Relaxed structures: amorphous Co71B11Si9Y9

A learned potential made each cell by melting and quenching, and DFT then relaxed it at 0 K.

A cell of the glass, with its volume free (B11Co70Si9Y9), relaxed in r2SCAN:
99
Lattice="10.5871 0 0 0 10.5871 0 0 0 10.5871" pbc="T T T"
Si 3.28 6.134 0.043
Co 7.556 1.59 0.149
Y 5.525 7.895 0.069
Co 7.605 5.994 0.238
Co 0.339 9.705 0.203
Co 0.292 4.043 0.397
B 8.792 4.369 0.445
Co 0.448 1.752 0.748
Si 2.333 0.623 0.88
Co 6.758 3.722 1.105
Co 6.906 10.074 1.088
Co 10.046 6.197 1.248
Co 1.566 7.69 1.179
Co 8.27 8.14 1.159
Co 9.174 0.206 1.445
Co 9.049 2.649 1.638
Co 1.848 5.202 1.562
Y 4.82 1.717 1.727
Co 4.305 4.684 1.925
Co 3.399 9.438 1.876
Co 2.12 2.9 2.282
Co 8.33 4.87 2.411
Co 6.253 6.193 2.411
Co 3.398 6.856 2.373
Co 10.273 8.394 2.397
Co 0.848 10.317 2.35
Co 7.254 1.452 2.599
B 6.72 8.189 2.602
Co 0.007 4.129 2.682
Co 6.006 9.998 3.096
Co 0.068 1.693 3.187
Co 0.876 6.491 3.276
Co 8.509 7.097 3.31
Co 6.06 3.697 3.393
Co 2.608 0.874 3.506
Co 2.019 8.689 3.643
B 4.174 10.25 3.646
Co 4.555 8.257 3.75
Co 2.594 4.82 3.84
Co 8.634 3.091 4.077
Y 8.458 9.941 4.147
Si 3.658 2.891 4.323
Si 4.799 5.781 4.298
B 6.943 2.126 4.42
Si 7.378 5.269 4.542
Co 9.691 5.47 4.487
Co 5.189 1.284 4.61
Co 6.6 7.633 4.637
Co 0.612 10.2 4.697
Co 0.529 3.641 4.782
Co 2.865 6.932 4.845
Co 10.321 7.783 4.899
Si 9.926 1.602 5.367
Co 5.833 9.743 5.532
Co 1.586 1.803 5.62
B 2.409 3.953 5.663
Co 6.107 3.379 5.801
Co 1.063 5.663 5.875
Y 3.129 10.229 6.047
Co 7.82 1.493 6.108
Co 8.381 7.224 6.125
Co 4.651 7.721 6.151
Co 6.125 5.805 6.325
Si 1.501 7.959 6.308
Co 3.69 2.619 6.723
Y 8.964 4.19 6.918
Co 5.668 1.073 7.092
B 6.506 7.728 7.066
Co 1.427 3.65 7.331
Y 10.05 9.733 7.302
Co 7.239 9.659 7.406
Co 10.386 1.695 7.563
B 6.833 2.672 7.591
Y 3.415 5.775 7.606
B 1.987 1.768 7.68
Co 10.421 7.044 7.668
Co 5.409 4.024 7.901
B 0.738 5.386 7.904
Co 5.007 9.149 7.954
Co 7.962 1.279 8.435
Si 3.858 0.887 8.487
Co 6.787 5.946 8.517
Co 8.203 7.71 8.542
B 0.381 4.136 8.974
B 0.769 2.469 9.056
Y 2.342 8.633 9.171
Co 1.647 0.682 9.253
Co 5.634 2.231 9.406
Co 7.354 3.858 9.374
Co 9.42 5.486 9.368
Co 6.199 10.558 9.391
Si 9.901 0.754 9.639
Co 9.41 2.925 9.646
Co 1.12 6.024 9.841
Co 8.344 9.678 9.835
Y 2.933 3.308 9.998
Co 10.006 7.764 10.061
Co 5.303 4.905 10.312
Co 4.13 10.412 10.412

A cell of the glass, with its volume free (B11Co72Si9Y9), relaxed in r2SCAN:
101
Lattice="10.6165 0 0 0 10.6165 0 0 0 10.6165" pbc="T T T"
B 6.078 10.442 0.023
Co 10.426 3.382 0.127
Co 9.65 6.046 0.151
Co 3.697 7.478 0.205
Co 2.211 10.419 0.265
Co 3.881 5.139 0.404
Si 8.561 8.224 0.484
Si 1.604 1.914 0.733
Co 7.868 10.552 0.847
Co 7.295 6.412 0.955
Co 10.312 0.64 1.147
Co 2.299 3.96 1.447
Y 0.819 8.447 1.382
Y 4.308 1.192 1.513
Co 5.998 9.056 1.58
Co 8.57 2.085 1.707
Si 0.418 5.282 1.715
Y 5.96 3.937 1.817
Co 5.215 6.735 1.826
Co 8.744 4.4 1.92
Co 3.627 8.966 2.085
Co 2.705 6.502 2.301
Co 0.232 2.951 2.414
Co 9.283 6.719 2.375
Co 1.657 0.415 2.605
Co 3.841 4.683 3.335
Si 7.283 6.1 3.348
Y 8.57 9.094 3.335
Co 2.525 2.525 3.452
Co 10.089 1.038 3.574
Co 1.489 4.726 3.627
Co 0.565 6.933 3.643
B 9.216 2.876 3.714
Co 5.254 9.349 3.775
Y 7.062 1.153 3.863
Co 9.794 4.872 3.94
Co 2.402 8.651 3.99
Co 7.499 3.889 4.101
Co 4.926 7.04 4.06
B 0.729 10.001 4.088
Co 3.414 0.361 4.225
B 5.553 4.616 4.329
Co 4.787 2.615 4.446
B 1.315 1.087 4.664
Co 0.519 2.924 4.844
Co 2.779 6.379 4.754
Co 8.901 6.93 4.91
Co 0.246 8.425 5.309
B 2.306 4.158 5.362
Co 6.514 5.928 5.547
Co 6.636 8.418 5.552
Co 9.895 10.554 5.57
Co 8.957 2.146 5.733
Co 0.657 5.935 5.727
Co 4.054 8.976 5.824
Si 5.031 0.547 5.86
Co 2.813 2.193 5.938
Co 4.213 4.49 5.938
Co 1.839 10.176 5.853
Si 6.409 3.428 5.977
B 8.865 8.754 6.036
Co 7.541 10.539 6.351
Co 4.391 6.772 6.474
Y 8.788 4.762 6.61
B 2.57 5.443 6.676
B 7.984 7.248 6.66
Co 2.15 7.918 6.69
Co 0.731 1.464 6.886
Co 0.889 3.956 6.899
Co 9.968 7.243 7.184
Co 4.852 2.456 7.284
Co 5.797 9.487 7.533
B 5.962 0.89 7.72
Co 7.441 2.236 7.702
Co 6.31 7.11 7.731
Co 0.31 9.476 7.672
Co 9.293 0.592 7.788
Co 5.827 4.821 7.787
Co 1.407 6.206 8.047
Co 8.249 8.816 7.998
Y 3.142 0.174 8.187
Si 9.988 2.796 8.34
Co 4.316 8.133 8.465
Co 3.68 5.94 8.641
Co 10.332 5.046 8.862
Co 7.303 0.058 9.017
Y 2.393 3.446 8.963
Co 8.172 6.65 9.001
Co 2.136 8.16 9.238
Si 10.452 7.66 9.32
Co 0.542 1.042 9.395
Co 4.998 3.756 9.601
B 0.935 9.689 9.58
Co 5.722 1.624 9.659
Co 9.561 9.822 9.825
Y 7.775 4.01 9.851
Si 5.731 6.192 9.891
Co 6.521 8.482 9.86
Co 8.833 1.525 10.001
Co 4.34 9.644 10.375
Co 1.627 5.996 10.451

A cell of the glass, with its volume free (B11Co70Si9Y9), relaxed in r2SCAN:
99
Lattice="10.5733 0 0 0 10.5733 0 0 0 10.5733" pbc="T T T"
Co 7.644 4.892 0.046
Co 3.476 6.266 0.038
Co 2.399 9.88 0.199
Co 9.407 6.674 0.286
Co 0.398 8.448 0.446
B 8.693 1.074 0.609
B 2.357 7.925 0.58
Co 10.17 4.573 0.798
Y 6.31 7.202 0.805
Co 1.634 1.352 1.026
Co 1.952 4.095 1.296
Si 3.696 2.531 1.475
Co 4.637 4.625 1.526
Y 5.189 10.531 1.479
Y 8.655 9.243 1.738
B 0.357 2.891 1.798
Co 8.665 3.162 1.835
Co 3.917 8.181 1.82
Si 6.8 4.648 2.136
Co 10.039 1.155 2.228
B 7.924 1.25 2.242
Co 0.42 6.63 2.217
Co 8.678 5.879 2.264
Si 3.028 6.106 2.316
Co 6.456 2.539 2.834
Y 1.563 9.486 2.899
Co 1.888 2.127 3.182
Co 5.57 6.385 3.309
Co 4.385 1.797 3.672
Co 2.899 4.177 3.73
Co 6.618 0.483 3.913
Co 5.187 4.128 3.952
Y 10.474 4.285 3.998
Co 6.465 8.632 3.96
Co 4.339 9.905 4.004
Co 8.534 2.15 4.124
Co 3.811 7.69 4.11
Co 7.715 4.649 4.24
Co 1.748 6.605 4.198
Co 8.941 10.409 4.165
Co 0.362 0.953 4.495
Y 9.272 7.464 4.456
Si 2.865 0.727 5.105
Si 6.701 6.573 5.287
Co 4.388 5.73 5.414
Co 6.46 2.825 5.471
B 7.561 1.219 5.597
Co 2.063 9.076 5.625
Co 1.419 2.673 5.697
Co 3.857 3.043 5.742
Co 5.189 0.847 5.921
Co 7.504 9.869 5.924
Co 2.194 4.842 5.975
Co 10.309 9.348 5.999
B 7.155 4.593 6.135
Co 9.444 0.992 6.325
Co 8.779 3.223 6.368
B 5.458 4.228 6.413
Co 0.582 6.911 6.352
Si 2.834 7.049 6.431
Y 4.941 8.805 6.551
Co 1.24 0.542 6.747
Co 8.699 5.718 6.696
Co 0.193 4.61 7.041
Co 7.668 7.918 7.056
B 9.633 7.843 7.283
Co 6.122 5.967 7.357
Co 3.427 0.719 7.539
Co 6.988 1.183 7.544
Co 3.999 4.727 7.627
Co 0.075 2.489 7.83
Co 4.96 2.502 7.891
Co 2.448 2.946 7.935
Co 8.976 9.858 7.894
Co 7.045 3.752 8.03
B 6.989 9.725 8.028
B 10.419 0.508 8.21
Co 2.017 5.779 8.27
Co 4.147 6.89 8.529
Y 1.45 8.726 8.465
Co 10.236 6.313 8.623
Co 5.318 0.077 8.927
Co 8.745 1.614 8.947
Si 7.823 6.263 8.855
Co 6.161 8.142 8.91
Co 9.186 4.079 8.959
Co 1.49 1.022 9.179
Co 0.921 4.173 9.429
Co 8.795 8.295 9.425
Si 5.549 5.094 9.487
Co 3.649 1.409 9.9
Co 3.613 3.917 9.895
Co 7.548 10.309 9.941
Si 4.138 8.665 9.991
B 2.025 2.709 10.184
Co 10.148 10.456 10.203
Co 10.282 2.343 10.504
Y 6.423 2.454 10.49
Co 1.21 6.249 10.538

A cell of the glass, with its volume free (B11Co72Si9Y9), relaxed in r2SCAN:
101
Lattice="10.6575 0 0 0 10.6575 0 0 0 10.6575" pbc="T T T"
Co 5.493 0.843 0.12
Co 0.577 1.495 0.144
Co 8.544 4.512 0.106
Y 4.12 9.053 0.141
Co 4.426 4.517 0.208
Co 0.256 3.795 0.512
Co 8.996 9.271 0.66
Si 6.822 9.878 0.824
Co 2.451 2.904 0.924
B 7.432 6.012 0.995
Co 3.278 6.389 1.231
Co 0.706 6.056 1.3
Co 5.478 6.42 1.419
Co 9.103 6.949 1.356
Co 3.393 0.935 1.469
Si 5.143 2.584 1.491
B 2.224 4.764 1.46
Y 8.182 1.858 1.566
Co 6.604 4.336 1.814
Co 0.269 8.416 1.878
Co 10.38 0.234 1.963
B 0.346 2.296 1.981
B 2.215 7.76 2.106
Co 2.091 9.825 2.18
Co 9.443 4.378 2.253
Co 6.781 8.03 2.383
Co 3.905 4.28 2.471
Co 4.074 7.933 2.925
Co 8.037 9.892 2.87
Co 1.113 3.955 2.996
B 3.559 2.376 3.118
Co 1.792 1.405 3.203
Y 5.185 10.585 3.228
Co 8.01 5.998 3.264
Co 2.474 5.951 3.451
Co 10.583 6.263 3.475
Co 9.24 8.142 3.519
Co 9.988 2.184 3.713
Co 7.655 3.556 3.84
B 9.142 0.421 3.894
Co 5.453 2.826 3.881
Co 1.475 7.994 4.029
Co 0.145 9.998 4.045
Y 5.438 5.673 4.303
Co 7.484 1.252 4.539
Co 3.039 3.849 4.633
Co 9.792 4.478 4.623
Co 2.527 10.029 4.563
Co 3.531 1.444 4.978
B 8.783 6.665 5.007
Si 3.782 7.982 5.113
Co 1.18 5.395 5.369
Y 7.013 8.791 5.577
Co 7.755 5.029 5.708
Co 10.132 8.021 5.74
Si 5.588 1.271 5.85
Si 8.895 2.628 5.776
Co 9.489 0.356 5.91
Y 1.05 2.185 5.933
Co 4.649 3.443 6.333
Co 3.45 5.789 6.252
Si 0.789 9.852 6.347
Co 1.888 7.662 6.406
Co 6.916 3.106 6.699
B 2.753 3.945 6.748
Co 9.851 4.644 6.976
Co 7.52 0.682 7.088
Co 8.295 6.744 7.061
Co 4.54 7.554 7.24
Y 3.542 10.072 7.155
Co 5.835 5.524 7.313
Co 3.262 2.13 7.694
Co 1.434 5.083 7.691
Si 10.539 6.839 7.712
Co 5.791 1.644 8.255
Co 7.791 4.551 8.28
Co 0.945 0.477 8.395
B 5.71 3.711 8.42
Co 3.823 4.577 8.404
Si 2.648 6.944 8.448
Si 6.494 7.555 8.374
Y 9.061 9.31 8.361
Co 1.136 8.769 8.458
Y 9.405 2.349 8.744
Co 6.05 9.883 8.695
B 4.451 0.584 9.149
Co 1.65 3.058 9.117
Co 10.403 5.081 9.364
Co 8.487 6.544 9.402
Co 4.533 6.663 9.652
Co 7.685 0.543 9.798
Co 4.127 2.585 9.789
Co 2.621 0.812 9.895
Co 6.393 5.354 9.961
Co 6.646 3.005 10.112
Co 2.183 5.217 10.077
Co 10.418 7.435 10.1
B 9.63 0.333 10.459
Co 1.9 7.708 10.583
Co 6.937 7.774 10.616
Co 0.684 9.817 10.55
